Relaxed crystal structures

Ti4Ta (P-1), relaxed in r2SCAN:
{"group": "P-1", "cell": {"a": 3.222, "b": 5.38, "c": 5.492, "alpha": 85.18, "beta": 73.34, "gamma": 75.87}, "sites": [["Ti", "2i", 0.1987, 0.3975, 0.1968], ["Ti", "2i", 0.391, 0.8028, 0.4001], ["Ta", "1a", 0, 0, 0]]}

KTa20Te10 (I4/m), relaxed in r2SCAN:
{"group": "I4/m", "cell": {"a": 7.741, "c": 25.6}, "sites": [["K", "2a", 0, 0, 0], ["Te", "16i", 0.3011, 0.1005, 0.1004], ["Te", "4e", 0, 0, 0.4], ["Ta", "4e", 0, 0, 0.1607], ["Ta", "16i", 0.2004, 0.3996, 0.1605], ["Ta", "16i", 0.3002, 0.1, 0.2199], ["Ta", "4e", 0, 0, 0.28]]}

KTa10W40Te10 (I4/m), relaxed in r2SCAN:
{"group": "I4/m", "cell": {"a": 7.229, "c": 46.902}, "sites": [["K", "2a", 0, 0, 0], ["Te", "16i", 0.2998, 0.1024, 0.0625], ["Te", "4e", 0, 0, 0.4355], ["Ta", "4e", 0, 0, 0.0993], ["Ta", "16i", 0.1959, 0.3977, 0.1002], ["W", "16i", 0.2997, 0.1001, 0.1341], ["W", "4e", 0, 0, 0.3664], ["W", "4e", 0, 0, 0.1667], ["W", "16i", 0.2003, 0.4, 0.1668], ["W", "16i", 0.3001, 0.1, 0.2002], ["W", "4e", 0, 0, 0.2999], ["W", "4e", 0, 0, 0.2332], ["W", "16i", 0.2, 0.4, 0.2332]]}

KHf10Ta20Te10 (I4/m), relaxed in r2SCAN:
{"group": "I4/m", "cell": {"a": 7.966, "c": 31.625}, "sites": [["K", "2a", 0, 0, 0], ["Te", "16i", 0.3005, 0.1002, 0.0818], ["Te", "4e", 0, 0, 0.4182], ["Hf", "4e", 0, 0, 0.128], ["Hf", "16i", 0.2002, 0.3999, 0.1272], ["Ta", "16i", 0.3007, 0.1, 0.1791], ["Ta", "4e", 0, 0, 0.3207], ["Ta", "4e", 0, 0, 0.2264], ["Ta", "16i", 0.1997, 0.4, 0.226]]}

KTa50Te10 (I4/m), relaxed in r2SCAN:
{"group": "I4/m", "cell": {"a": 7.589, "c": 45.467}, "sites": [["K", "2a", 0, 0, 0], ["Te", "16i", 0.301, 0.1007, 0.0582], ["Te", "4e", 0, 0, 0.4419], ["Ta", "4e", 0, 0, 0.093], ["Ta", "16i", 0.2001, 0.3998, 0.0929], ["Ta", "16i", 0.3001, 0.0999, 0.1269], ["Ta", "4e", 0, 0, 0.3731], ["Ta", "4e", 0, 0, 0.1617], ["Ta", "16i", 0.2, 0.4, 0.1617], ["Ta", "16i", 0.2999, 0.1, 0.1972], ["Ta", "4e", 0, 0, 0.3028], ["Ta", "4e", 0, 0, 0.2324], ["Ta", "16i", 0.1999, 0.4, 0.2324]]}

KTa36W4Te10 (I4/m), no spin, relaxed in r2SCAN:
{"group": "I4/m", "cell": {"a": 7.578, "c": 39.04}, "sites": [["K", "2a", 0, 0, 0], ["Te", "16i", 0.3007, 0.1, 0.0686], ["Te", "4e", 0, 0, 0.4316], ["Ta", "4e", 0, 0, 0.1086], ["Ta", "16i", 0.1996, 0.3995, 0.1094], ["Ta", "16i", 0.2972, 0.0986, 0.1492], ["Ta", "4e", 0, 0, 0.352], ["W", "4e", 0, 0, 0.1887], ["Ta", "16i", 0.2046, 0.4038, 0.1896], ["Ta", "16i", 0.2918, 0.0948, 0.23], ["W", "4e", 0, 0, 0.2708]]}
